Relaxed structures: I-42d AgGaS2(101) on Fm-3m Na2Te(111)

4 cells of AgGaS2(101) on 6 of Na2Te(111), with [1-3-1] along [10-1]; the film is strained by +3.5% and −3.2% in the plane and +0.3% along its normal. The learned potential PET-MAD placed the film on the substrate, for up to three pairs of terminations. DFT then relaxed up to 6 Å on each side of the interface, with the rest of the substrate held and the rest of the film rigid, and the same atoms of each slab alone.

The interface (40 Ag, 40 Ga, 60 Na, 80 S and 30 Te atoms), relaxed in r2SCAN+rVV10:
250
Lattice="-10.2155 0 0 2.5539 -13.2704 0 0 0 57.6" pbc="T T F"
Na -5.105 -11.793 6.616
Na 0.002 -11.793 6.616
Na -7.659 -7.37 6.616
Na -2.552 -7.37 6.616
Na -5.105 -2.946 6.616
Na 0.002 -2.946 6.616
Te -7.657 -10.319 7.486
Te -2.55 -10.319 7.486
Te -5.104 -5.896 7.486
Te 0.004 -5.896 7.486
Te -7.657 -1.472 7.486
Te -2.55 -1.472 7.486
Na -7.655 -13.264 8.586
Na -2.547 -13.264 8.586
Na -5.101 -8.841 8.586
Na 0.007 -8.841 8.586
Na -7.655 -4.418 8.586
Na -2.547 -4.418 8.586
Na -7.666 -10.325 10.648
Na -2.558 -10.325 10.648
Na -5.112 -5.901 10.648
Na -0.005 -5.901 10.648
Na -7.666 -1.478 10.648
Na -2.558 -1.478 10.648
Te -5.108 -8.847 11.697
Te 0 -8.847 11.697
Te -7.662 -4.423 11.697
Te -2.554 -4.423 11.697
Te -5.108 0 11.697
Te 0 0 11.697
Na -5.108 -11.796 12.739
Na 0 -11.796 12.739
Na -7.662 -7.372 12.739
Na -2.554 -7.372 12.739
Na -5.108 -2.949 12.739
Na 0 -2.949 12.739
Na -5.108 -8.847 14.825
Na 0 -8.847 14.825
Na -7.662 -4.423 14.825
Na -2.554 -4.423 14.825
Na -5.108 0 14.825
Na 0 0 14.825
Te -5.108 -11.796 15.867
Te 0 -11.796 15.867
Te -7.662 -7.372 15.867
Te -2.554 -7.372 15.867
Te -5.108 -2.949 15.867
Te 0 -2.949 15.867
Na -7.662 -10.321 16.91
Na -2.554 -10.321 16.91
Na -5.108 -5.898 16.91
Na 0 -5.898 16.91
Na -7.662 -1.474 16.91
Na -2.554 -1.474 16.91
Na -5.108 -11.796 18.995
Na 0 -11.796 18.995
Na -7.662 -7.372 18.995
Na -2.554 -7.372 18.995
Na -5.108 -2.949 18.995
Na 0 -2.949 18.995
Te -7.662 -10.321 20.038
Te -2.554 -10.321 20.038
Te -5.108 -5.898 20.038
Te 0 -5.898 20.038
Te -7.662 -1.474 20.038
Te -2.554 -1.474 20.038
Na -7.635 -13.247 20.926
Na -7.685 -4.446 21.049
Na -0.016 -8.871 21.06
Na -5.15 -8.827 21.121
Na -2.534 -4.403 21.102
Na -5.074 -0.01 21.053
Na -7.729 -10.222 23.093
Na -7.629 -1.485 23.088
Na -2.61 -10.343 23.173
Na -0.175 -6.009 23.2
Na -2.383 -1.264 23.172
Na -5.071 -5.878 23.392
Te -7.449 -13.117 23.888
Te -0.133 -8.992 24.119
Te -7.838 -4.411 24.155
Te -5.007 -0.017 24.234
Te -2.471 -4.211 24.327
Te -5.356 -8.728 24.442
Na -5.189 -2.933 25.11
Na -5.058 -11.899 25.153
Na -8.051 -7.333 25.413
Na 0.079 -2.494 25.387
Na 0.641 -11.651 25.535
Na -2.552 -8.495 26.166
Ag -1.311 -5.52 26.312
Ag -3.791 -0.492 26.609
Ag -6.288 -9.656 26.912
Ag -7.788 -4.242 26.891
S -1.33 -0.75 27.216
S 0.108 -7.244 27.303
S -3.99 -10.774 27.37
S -5.344 -4.248 27.396
Ag -1.512 -3.053 28.104
Ag -5.671 -6.53 28.255
Ag 0.009 -9.485 28.357
Ag -4.391 -12.888 28.497
S -7.954 -10.712 28.619
S -3.419 -7.524 28.774
S -9.397 -4.086 28.772
S -4.828 -0.922 28.887
Ga 1.957 -13.038 29.068
Ga 0.708 -6.349 29.243
Ga -3.654 -9.743 29.308
Ga -4.979 -3.193 29.295
S -7.434 -7.261 29.788
S -8.766 -0.612 29.757
S -1.585 -10.588 29.896
S -2.898 -3.944 29.951
Ga -1.48 -12.795 30.507
Ga -7.282 -9.456 30.457
Ga -2.775 -6.16 30.488
Ga -8.567 -2.785 30.469
S -1.875 -0.033 30.939
S -5.151 -10.06 30.991
S -0.642 -6.732 31.017
S -6.457 -3.437 31.004
Ag -5.178 -12.525 31.64
Ag -0.669 -9.145 31.719
Ag -6.445 -5.886 31.665
Ag -1.937 -2.429 31.723
S -2.761 -13.042 32.376
S 1.708 -9.725 32.376
S -4.038 -6.407 32.376
S 0.431 -3.089 32.376
Ag 1.589 -12.182 32.977
Ag -4.157 -8.864 32.977
Ag 0.312 -5.547 32.977
Ag -5.434 -2.229 32.977
S -6.404 -13.045 33.832
S -1.935 -9.727 33.832
S -7.681 -6.409 33.832
S -3.212 -3.092 33.832
Ga -2.022 -11.977 34.255
Ga -7.768 -8.66 34.255
Ga -3.299 -5.342 34.255
Ga -9.045 -2.025 34.255
S 0.01 -12.825 34.877
S -5.736 -9.508 34.877
S -1.267 -6.19 34.877
S -7.013 -2.872 34.877
Ga -5.624 -11.713 35.513
Ga -1.155 -8.396 35.513
Ga -6.901 -5.078 35.513
Ga -2.432 -1.761 35.513
S -3.479 -12.347 35.965
S 0.99 -9.03 35.965
S -4.756 -5.712 35.965
S -0.287 -2.394 35.965
Ag 0.995 -11.436 36.753
Ag -4.751 -8.119 36.753
Ag -0.282 -4.801 36.753
Ag -6.028 -1.484 36.753
S -6.849 -12.075 37.404
S -2.38 -8.758 37.404
S -8.126 -5.44 37.404
S -3.657 -2.122 37.404
Ag -2.498 -11.215 38.005
Ag -8.245 -7.897 38.005
Ag -3.775 -4.58 38.005
Ag -9.522 -1.262 38.005
S -0.276 -12.077 38.86
S -6.022 -8.76 38.86
S -1.553 -5.442 38.86
S -7.299 -2.125 38.86
Ga -6.109 -11.01 39.283
Ga -1.64 -7.693 39.283
Ga -7.386 -4.375 39.283
Ga -2.917 -1.057 39.283
S -4.077 -11.858 39.905
S 0.392 -8.54 39.905
S -5.354 -5.223 39.905
S -0.885 -1.905 39.905
Ga 0.504 -10.746 40.541
Ga -5.242 -7.429 40.541
Ga -0.773 -4.111 40.541
Ga -6.519 -0.794 40.541
S -7.567 -11.38 40.993
S -3.097 -8.062 40.993
S -8.844 -4.745 40.993
S -4.374 -1.427 40.993
Ag -3.093 -10.469 41.782
Ag 1.377 -7.152 41.782
Ag -4.37 -3.834 41.782
Ag 0.1 -0.516 41.782
S -0.721 -11.108 42.432
S -6.467 -7.791 42.432
S -1.998 -4.473 42.432
S -7.744 -1.155 42.432
Ag -6.586 -10.248 43.034
Ag -2.117 -6.93 43.034
Ag -7.863 -3.613 43.034
Ag -3.394 -0.295 43.034
S -4.364 -11.11 43.888
S 0.105 -7.793 43.888
S -5.641 -4.475 43.888
S -1.171 -1.158 43.888
Ga 0.019 -10.043 44.312
Ga -5.728 -6.726 44.312
Ga -1.258 -3.408 44.312
Ga -7.005 -0.09 44.312
S 2.051 -10.891 44.934
S -3.696 -7.574 44.934
S 0.774 -4.256 44.934
S -4.973 -0.938 44.934
Ga 2.163 -13.097 45.569
Ga -3.584 -9.779 45.569
Ga 0.886 -6.462 45.569
Ga -4.861 -3.144 45.569
S -1.439 -10.413 46.021
S -7.185 -7.095 46.021
S -2.716 -3.778 46.021
S -8.462 -0.46 46.021
Ag -1.412 -12.814 46.818
Ag -7.158 -9.496 46.818
Ag -2.688 -6.179 46.818
Ag -8.435 -2.861 46.818
S -4.788 -10.106 47.472
S -0.319 -6.788 47.472
S -6.065 -3.471 47.472
S -1.596 -0.153 47.472
Ag -5.164 -12.525 48.122
Ag -0.694 -9.208 48.122
Ag -6.441 -5.89 48.122
Ag -1.971 -2.573 48.122
S 1.602 -10.098 48.821
S -4.144 -6.781 48.821
S 0.325 -3.463 48.821
S -5.421 -0.145 48.821
Ga 1.662 -12.376 49.409
Ga -4.084 -9.058 49.409
Ga 0.385 -5.74 49.409
Ga -5.361 -2.423 49.409
Ga -1.643 -11.953 49.966
Ga -7.389 -8.635 49.966
Ga -2.92 -5.318 49.966
Ga -8.666 -2 49.966
S -6.537 -13.096 50.182
S -2.068 -9.778 50.182
S -7.814 -6.461 50.182
S -3.345 -3.143 50.182
S 0.121 -12.712 51.004
S -5.625 -9.395 51.004
S -1.156 -6.077 51.004
S -6.902 -2.759 51.004

The strained slab of I-42d AgGaS2(101) alone (40 Ag, 40 Ga and 80 S atoms), relaxed in r2SCAN+rVV10:
160
Lattice="-10.2155 0 0 2.5539 -13.2704 0 0 0 38.4" pbc="T T F"
S -3.967 -10.633 7.252
S 0.503 -7.315 7.252
S -5.243 -3.998 7.252
S -0.774 -0.68 7.252
Ag -6.273 -10.588 7.665
Ag -1.804 -7.27 7.665
Ag -7.55 -3.952 7.665
Ag -3.081 -0.635 7.665
Ag -4.55 -12.745 8.425
Ag -0.081 -9.427 8.424
Ag -5.827 -6.109 8.424
Ag -1.358 -2.792 8.424
S 2.03 -10.755 9.022
S -3.717 -7.438 9.022
S 0.753 -4.12 9.022
S -4.994 -0.803 9.022
Ga 2.055 -13.082 9.297
Ga -3.691 -9.764 9.297
Ga 0.778 -6.447 9.297
Ga -4.968 -3.129 9.297
S -1.633 -10.541 10.012
S -7.379 -7.224 10.012
S -2.91 -3.906 10.012
S -8.656 -0.589 10.012
Ga -1.507 -12.746 10.659
Ga -7.253 -9.428 10.659
Ga -2.784 -6.111 10.659
Ga -8.53 -2.793 10.659
S -5.107 -10.043 11.091
S -0.638 -6.726 11.091
S -6.384 -3.408 11.091
S -1.915 -0.09 11.091
Ag -5.15 -12.44 11.873
Ag -0.68 -9.122 11.873
Ag -6.427 -5.805 11.873
Ag -1.957 -2.487 11.873
S -2.758 -13.052 12.537
S 1.711 -9.734 12.537
S -4.035 -6.416 12.537
S 0.434 -3.099 12.537
Ag 1.592 -12.191 13.139
Ag -4.154 -8.874 13.139
Ag 0.315 -5.556 13.139
Ag -5.431 -2.238 13.139
S -6.401 -13.054 13.994
S -1.932 -9.736 13.994
S -7.678 -6.419 13.994
S -3.209 -3.101 13.994
Ga -2.019 -11.987 14.417
Ga -7.765 -8.669 14.417
Ga -3.296 -5.351 14.417
Ga -9.042 -2.034 14.417
S 0.013 -12.835 15.039
S -5.733 -9.517 15.039
S -1.264 -6.199 15.039
S -7.01 -2.882 15.039
Ga -5.621 -11.723 15.674
Ga -1.151 -8.405 15.674
Ga -6.898 -5.087 15.674
Ga -2.428 -1.77 15.674
S -3.476 -12.356 16.126
S 0.993 -9.039 16.126
S -4.753 -5.721 16.126
S -0.284 -2.404 16.126
Ag 0.998 -11.446 16.915
Ag -4.748 -8.128 16.915
Ag -0.279 -4.81 16.915
Ag -6.025 -1.493 16.915
S -6.846 -12.084 17.565
S -2.377 -8.767 17.565
S -8.123 -5.449 17.565
S -3.654 -2.132 17.565
Ag -2.495 -11.224 18.167
Ag -8.242 -7.907 18.167
Ag -3.772 -4.589 18.167
Ag -9.518 -1.271 18.167
S -0.273 -12.087 19.022
S -6.019 -8.769 19.022
S -1.55 -5.452 19.022
S -7.296 -2.134 19.022
Ga -6.106 -11.02 19.445
Ga -1.637 -7.702 19.445
Ga -7.383 -4.384 19.445
Ga -2.914 -1.067 19.445
S -4.074 -11.867 20.067
S 0.395 -8.55 20.067
S -5.351 -5.232 20.067
S -0.882 -1.915 20.067
Ga 0.507 -10.755 20.703
Ga -5.239 -7.438 20.703
Ga -0.77 -4.12 20.703
Ga -6.516 -0.803 20.703
S -7.563 -11.389 21.154
S -3.094 -8.072 21.154
S -8.84 -4.754 21.154
S -4.371 -1.437 21.154
Ag -3.09 -10.479 21.943
Ag -8.836 -7.161 21.943
Ag -4.366 -3.843 21.943
Ag -10.113 -0.526 21.943
S -0.718 -11.117 22.593
S -6.464 -7.8 22.593
S -1.995 -4.482 22.593
S -7.741 -1.165 22.593
Ag -6.583 -10.257 23.195
Ag -2.114 -6.939 23.195
Ag -7.86 -3.622 23.195
Ag -3.39 -0.304 23.195
S -4.361 -11.12 24.05
S 0.109 -7.802 24.05
S -5.638 -4.484 24.05
S -1.168 -1.167 24.05
Ga 0.022 -10.052 24.473
Ga -5.725 -6.735 24.473
Ga -1.255 -3.417 24.473
Ga -7.002 -0.1 24.473
S 2.054 -10.9 25.095
S -3.692 -7.583 25.095
S 0.777 -4.265 25.095
S -4.969 -0.948 25.095
Ga 2.166 -13.106 25.731
Ga -3.58 -9.789 25.731
Ga 0.889 -6.471 25.731
Ga -4.857 -3.153 25.731
S -1.436 -10.422 26.183
S -7.182 -7.105 26.183
S -2.712 -3.787 26.183
S -8.459 -0.47 26.183
Ag -1.408 -12.823 26.979
Ag -7.155 -9.506 26.979
Ag -2.685 -6.188 26.979
Ag -8.432 -2.871 26.979
S -4.785 -10.115 27.634
S -0.316 -6.798 27.634
S -6.062 -3.48 27.634
S -1.593 -0.163 27.634
Ag -5.16 -12.535 28.284
Ag -0.691 -9.217 28.284
Ag -6.437 -5.9 28.284
Ag -1.968 -2.582 28.284
S 1.605 -10.108 28.982
S -4.141 -6.79 28.982
S 0.328 -3.472 28.982
S -5.418 -0.155 28.982
Ga 1.665 -12.385 29.57
Ga -4.081 -9.067 29.57
Ga 0.388 -5.75 29.57
Ga -5.358 -2.432 29.57
Ga -1.64 -11.962 30.128
Ga -7.386 -8.645 30.128
Ga -2.917 -5.327 30.128
Ga -8.663 -2.01 30.128
S -6.534 -13.105 30.343
S -2.065 -9.787 30.343
S -7.811 -6.47 30.343
S -3.342 -3.152 30.343
S 0.124 -12.721 31.166
S -5.622 -9.404 31.166
S -1.153 -6.086 31.166
S -6.899 -2.769 31.166

The interface (40 Ag, 40 Ga, 60 Na, 80 S and 30 Te atoms), relaxed in r2SCAN+rVV10:
250
Lattice="-10.2155 0 0 2.5539 -13.2704 0 0 0 60.48" pbc="T T F"
Na -5.105 -11.793 7.87
Na 0.002 -11.793 7.87
Na -7.659 -7.37 7.87
Na -2.552 -7.37 7.87
Na -5.105 -2.946 7.87
Na 0.002 -2.946 7.87
Te -7.657 -10.319 8.739
Te -2.55 -10.319 8.739
Te -5.104 -5.896 8.739
Te 0.004 -5.896 8.739
Te -7.657 -1.472 8.739
Te -2.55 -1.472 8.739
Na -7.655 -13.264 9.839
Na -2.547 -13.264 9.839
Na -5.101 -8.841 9.839
Na 0.007 -8.841 9.839
Na -7.655 -4.418 9.839
Na -2.547 -4.418 9.839
Na -7.666 -10.325 11.902
Na -2.558 -10.325 11.902
Na -5.112 -5.901 11.902
Na -0.005 -5.901 11.902
Na -7.666 -1.478 11.902
Na -2.558 -1.478 11.902
Te -5.108 -8.847 12.95
Te 0 -8.847 12.95
Te -7.662 -4.423 12.95
Te -2.554 -4.423 12.95
Te -5.108 0 12.95
Te 0 0 12.95
Na -5.108 -11.796 13.993
Na 0 -11.796 13.993
Na -7.662 -7.372 13.993
Na -2.554 -7.372 13.993
Na -5.108 -2.949 13.993
Na 0 -2.949 13.993
Na -5.108 -8.847 16.078
Na 0 -8.847 16.078
Na -7.662 -4.423 16.078
Na -2.554 -4.423 16.078
Na -5.108 0 16.078
Na 0 0 16.078
Te -5.108 -11.796 17.121
Te 0 -11.796 17.121
Te -7.662 -7.372 17.121
Te -2.554 -7.372 17.121
Te -5.108 -2.949 17.121
Te 0 -2.949 17.121
Na -7.662 -10.321 18.163
Na -2.554 -10.321 18.163
Na -5.108 -5.898 18.163
Na 0 -5.898 18.163
Na -7.662 -1.474 18.163
Na -2.554 -1.474 18.163
Na -5.108 -11.796 20.249
Na 0 -11.796 20.249
Na -7.662 -7.372 20.249
Na -2.554 -7.372 20.249
Na -5.108 -2.949 20.249
Na 0 -2.949 20.249
Te -7.662 -10.321 21.291
Te -2.554 -10.321 21.291
Te -5.108 -5.898 21.291
Te 0 -5.898 21.291
Te -7.662 -1.474 21.291
Te -2.554 -1.474 21.291
Na -7.664 -4.416 21.988
Na -2.536 -13.266 22.339
Na -5.112 -8.869 22.307
Na -2.578 -4.407 22.331
Na -0.004 -8.853 22.364
Na -10.2 0.001 22.355
Na -7.661 -10.329 24.387
Na -2.586 -10.323 24.407
Na -2.503 -1.482 24.361
Na -5.185 -5.919 24.539
Na -0.104 -5.878 24.536
Na -7.586 -1.492 24.579
Te -5.176 -8.915 25.366
Te -2.65 -4.397 25.406
Te -10.145 -0.024 25.449
Te -4.997 -0.001 25.416
Te -0.053 -8.771 25.474
Na 0.086 -11.749 26.184
Na -2.718 -7.401 26.439
Te -7.726 -4.461 26.522
Na -4.982 -11.918 26.584
Na -0.274 -2.794 26.78
Na -7.757 -7.683 26.898
Na -4.809 -2.719 26.884
S -7.004 -1.397 28.619
S -5.622 -8.035 28.816
S -1.35 -4.736 28.839
S -0.095 -11.339 28.892
Ga -7.202 -3.652 28.939
S -3.755 -11.217 29.458
S -5.061 -4.444 29.506
S -0.558 -1.227 29.501
S 0.827 -7.81 29.575
Ga -2.424 -0.051 29.805
Ga -5.546 -9.958 29.862
Ga -1.032 -6.62 29.9
Ga -6.299 -0.12 30.294
Ga 0.788 -9.928 30.405
Ga -4.974 -6.522 30.352
Ga -0.502 -3.35 30.412
S -8.549 -3.953 30.809
S -2.849 -7.393 30.933
S -7.321 -10.728 30.962
S -4.158 -0.803 30.95
Ag -2.94 -9.894 31.441
Ag -7.344 -13.238 31.494
Ag -8.633 -6.36 31.517
Ag -4.211 -3.305 31.518
S -0.495 -10.219 32.274
S -6.213 -6.888 32.262
S -1.767 -3.601 32.296
S -7.486 -0.287 32.257
Ag -0.619 -12.689 32.826
Ag -1.862 -6.067 32.848
Ag -7.626 -2.748 32.818
Ag -6.337 -9.334 32.853
S -4.105 -10.232 33.701
S 0.376 -6.915 33.704
S -5.409 -3.596 33.728
S -0.932 -0.274 33.706
Ga -4.219 -12.47 34.142
Ga 0.25 -9.153 34.142
Ga -5.496 -5.835 34.142
Ga -1.027 -2.518 34.142
S -7.933 -10.001 34.764
S -3.464 -6.683 34.764
S -9.21 -3.366 34.764
S -4.741 -0.048 34.764
Ga -7.821 -12.206 35.4
Ga -3.352 -8.889 35.4
Ga -9.098 -5.571 35.4
Ga -4.629 -2.254 35.4
S -5.676 -12.84 35.852
S -1.207 -9.523 35.852
S -6.953 -6.205 35.852
S -2.484 -2.887 35.852
Ag -1.202 -11.929 36.641
Ag -6.949 -8.612 36.641
Ag -2.479 -5.294 36.641
Ag -8.225 -1.977 36.641
S 1.169 -12.568 37.291
S -4.577 -9.251 37.291
S -0.108 -5.933 37.291
S -5.854 -2.615 37.291
Ag -4.696 -11.708 37.893
Ag -0.226 -8.39 37.893
Ag -5.973 -5.073 37.893
Ag -1.503 -1.755 37.893
S -2.473 -12.57 38.747
S -8.22 -9.253 38.747
S -3.75 -5.935 38.747
S -9.497 -2.618 38.747
Ga 1.909 -11.503 39.171
Ga -3.837 -8.186 39.171
Ga 0.632 -4.868 39.171
Ga -5.114 -1.55 39.171
S -6.274 -12.351 39.793
S -1.805 -9.034 39.793
S -7.551 -5.716 39.793
S -3.082 -2.398 39.793
Ga -1.693 -11.239 40.428
Ga -7.439 -7.922 40.428
Ga -2.97 -4.604 40.428
Ga -8.716 -1.287 40.428
S 0.452 -11.873 40.88
S -5.295 -8.556 40.88
S -0.825 -5.238 40.88
S -6.572 -1.92 40.88
Ag -5.29 -10.962 41.669
Ag -0.821 -7.645 41.669
Ag -6.567 -4.327 41.669
Ag -2.098 -1.01 41.669
S -2.918 -11.601 42.319
S 1.551 -8.284 42.319
S -4.195 -4.966 42.319
S 0.274 -1.648 42.319
Ag 1.432 -10.741 42.921
Ag -4.314 -7.423 42.921
Ag 0.155 -4.106 42.921
Ag -5.591 -0.788 42.921
S -6.561 -11.603 43.776
S -2.092 -8.286 43.776
S -7.838 -4.968 43.776
S -3.369 -1.651 43.776
Ga -2.179 -10.536 44.199
Ga -7.925 -7.219 44.199
Ga -3.456 -3.901 44.199
Ga -9.202 -0.583 44.199
S -0.147 -11.384 44.821
S -5.893 -8.067 44.821
S -1.423 -4.749 44.821
S -7.17 -1.431 44.821
Ga -5.781 -10.272 45.456
Ga -1.311 -6.955 45.456
Ga -7.058 -3.637 45.456
Ga -2.588 -0.32 45.456
S -3.636 -10.906 45.908
S 0.833 -7.588 45.908
S -4.913 -4.271 45.908
S -0.444 -0.953 45.908
Ag 0.838 -9.995 46.697
Ag -4.908 -6.678 46.697
Ag -0.439 -3.36 46.697
Ag -6.185 -0.042 46.697
S -7.006 -10.634 47.347
S -2.537 -7.316 47.347
S -8.283 -3.999 47.347
S -3.813 -0.681 47.347
Ag -7.093 -13.088 47.941
Ag -2.623 -9.771 47.941
Ag -8.37 -6.453 47.941
Ag -3.9 -3.136 47.941
S -0.415 -10.615 48.818
S -6.161 -7.298 48.818
S -1.692 -3.98 48.818
S -7.438 -0.662 48.818
Ga -0.533 -12.863 49.218
Ga -6.279 -9.546 49.218
Ga -1.81 -6.228 49.218
Ga -7.556 -2.911 49.218
S -4.246 -10.425 49.807
S 0.223 -7.107 49.807
S -5.523 -3.79 49.807
S -1.054 -0.472 49.807
Ga -4.197 -12.611 50.595
Ga 0.273 -9.294 50.595
Ga -5.473 -5.976 50.595
Ga -1.004 -2.659 50.595
S -7.761 -10.039 50.907
S -3.292 -6.722 50.907
S -9.038 -3.404 50.907
S -4.569 -0.086 50.907
Ag -7.269 -12.522 51.374
Ag -2.8 -9.204 51.374
Ag -8.546 -5.886 51.374
Ag -4.077 -2.569 51.374
Ag -1.262 -11.517 52.18
Ag -7.008 -8.2 52.18
Ag -2.539 -4.882 52.18
Ag -8.285 -1.564 52.18
S -5.129 -12.612 52.63
S -0.659 -9.294 52.63
S -6.406 -5.977 52.63
S -1.936 -2.659 52.63

The strained slab of I-42d AgGaS2(101) alone (40 Ag, 40 Ga and 80 S atoms), relaxed in r2SCAN+rVV10:
160
Lattice="-10.2155 0 0 2.5539 -13.2704 0 0 0 38.4" pbc="T T F"
S 0 -11.34 7.258
S -5.746 -8.021 7.258
S -1.277 -4.705 7.257
S -7.023 -1.385 7.258
S -3.704 -11.117 8.008
S 0.766 -7.799 8.009
S -4.982 -4.481 8.008
S -0.511 -1.164 8.008
Ga 0.172 -13.261 8.287
Ga -5.574 -9.942 8.287
Ga -1.105 -6.625 8.287
Ga -6.852 -3.305 8.287
Ga -3.705 -13.248 8.832
Ga 0.763 -9.931 8.831
Ga -4.982 -6.613 8.831
Ga -0.513 -3.296 8.831
S -7.325 -10.671 9.459
S -2.855 -7.353 9.459
S -8.601 -4.036 9.459
S -4.132 -0.718 9.459
Ag -7.37 -13.16 10.024
Ag -2.901 -9.842 10.024
Ag -8.647 -6.525 10.025
Ag -4.178 -3.207 10.024
S -0.464 -10.22 10.766
S -6.21 -6.903 10.766
S -1.74 -3.585 10.766
S -7.487 -0.268 10.767
Ag -0.576 -12.655 11.384
Ag -6.323 -9.338 11.384
Ag -1.853 -6.02 11.385
Ag -7.599 -2.703 11.385
S -4.108 -10.242 12.226
S 0.361 -6.925 12.226
S -5.385 -3.607 12.226
S -0.916 -0.29 12.226
Ga -4.211 -12.486 12.656
Ga 0.258 -9.169 12.656
Ga -5.488 -5.851 12.656
Ga -1.019 -2.534 12.656
S -7.926 -10.017 13.278
S -3.456 -6.699 13.278
S -9.203 -3.381 13.278
S -4.733 -0.064 13.278
Ga -7.813 -12.222 13.913
Ga -3.344 -8.905 13.913
Ga -9.09 -5.587 13.913
Ga -4.621 -2.269 13.913
S -5.669 -12.856 14.365
S -1.199 -9.539 14.365
S -6.946 -6.221 14.365
S -2.476 -2.903 14.365
Ag -1.195 -11.945 15.154
Ag -6.941 -8.628 15.154
Ag -2.472 -5.31 15.154
Ag -8.218 -1.992 15.154
S 1.177 -12.584 15.804
S -4.569 -9.267 15.804
S -0.1 -5.949 15.804
S -5.846 -2.631 15.804
Ag -4.688 -11.724 16.406
Ag -0.219 -8.406 16.406
Ag -5.965 -5.089 16.406
Ag -1.496 -1.771 16.406
S -2.466 -12.586 17.261
S -8.212 -9.269 17.261
S -3.743 -5.951 17.261
S -9.489 -2.634 17.261
Ga 1.917 -11.519 17.684
Ga -3.83 -8.202 17.684
Ga 0.64 -4.884 17.684
Ga -5.107 -1.566 17.684
S -6.267 -12.367 18.306
S -1.798 -9.05 18.306
S -7.544 -5.732 18.306
S -3.075 -2.414 18.306
Ga -1.685 -11.255 18.941
Ga -7.432 -7.938 18.941
Ga -2.963 -4.62 18.941
Ga -8.709 -1.302 18.941
S 0.459 -11.889 19.393
S -5.287 -8.571 19.393
S -0.818 -5.254 19.393
S -6.564 -1.936 19.393
Ag -5.282 -10.978 20.182
Ag -0.813 -7.661 20.182
Ag -6.559 -4.343 20.182
Ag -2.09 -1.025 20.182
S -2.911 -11.617 20.832
S 1.559 -8.3 20.832
S -4.188 -4.982 20.832
S 0.282 -1.664 20.832
Ag 1.44 -10.757 21.434
Ag -4.306 -7.439 21.434
Ag 0.163 -4.122 21.434
Ag -5.583 -0.804 21.434
S -6.553 -11.619 22.289
S -2.084 -8.302 22.289
S -7.83 -4.984 22.289
S -3.361 -1.667 22.289
Ga -2.171 -10.552 22.712
Ga -7.917 -7.234 22.712
Ga -3.448 -3.917 22.712
Ga -9.194 -0.599 22.712
S -0.139 -11.4 23.334
S -5.885 -8.082 23.334
S -1.416 -4.765 23.334
S -7.162 -1.447 23.334
Ga -5.773 -10.288 23.97
Ga -1.304 -6.971 23.97
Ga -7.05 -3.653 23.97
Ga -2.581 -0.335 23.97
S -3.628 -10.922 24.421
S 0.841 -7.604 24.421
S -4.905 -4.287 24.421
S -0.436 -0.969 24.421
Ag 0.846 -10.011 25.21
Ag -4.9 -6.694 25.21
Ag -0.431 -3.376 25.21
Ag -6.177 -0.058 25.21
S -6.998 -10.65 25.861
S -2.529 -7.332 25.861
S -8.275 -4.015 25.861
S -3.806 -0.697 25.861
Ag -7.085 -13.104 26.455
Ag -2.616 -9.787 26.455
Ag -8.362 -6.469 26.455
Ag -3.893 -3.152 26.455
S -0.407 -10.631 27.332
S -6.154 -7.314 27.332
S -1.684 -3.996 27.332
S -7.43 -0.678 27.332
Ga -0.526 -12.879 27.731
Ga -6.272 -9.562 27.731
Ga -1.802 -6.244 27.731
Ga -7.549 -2.927 27.731
S -4.238 -10.441 28.32
S 0.231 -7.123 28.32
S -5.515 -3.805 28.32
S -1.046 -0.488 28.32
Ga -4.189 -12.627 29.108
Ga 0.28 -9.31 29.108
Ga -5.466 -5.992 29.108
Ga -0.997 -2.675 29.108
S -7.753 -10.055 29.42
S -3.284 -6.737 29.42
S -9.03 -3.42 29.42
S -4.561 -0.102 29.42
Ag -7.262 -12.537 29.887
Ag -2.792 -9.22 29.887
Ag -8.538 -5.902 29.887
Ag -4.069 -2.585 29.887
Ag -1.254 -11.533 30.693
Ag -7.001 -8.215 30.693
Ag -2.531 -4.898 30.693
Ag -8.277 -1.58 30.693
S -5.121 -12.628 31.143
S -0.652 -9.31 31.143
S -6.398 -5.993 31.143
S -1.929 -2.675 31.143
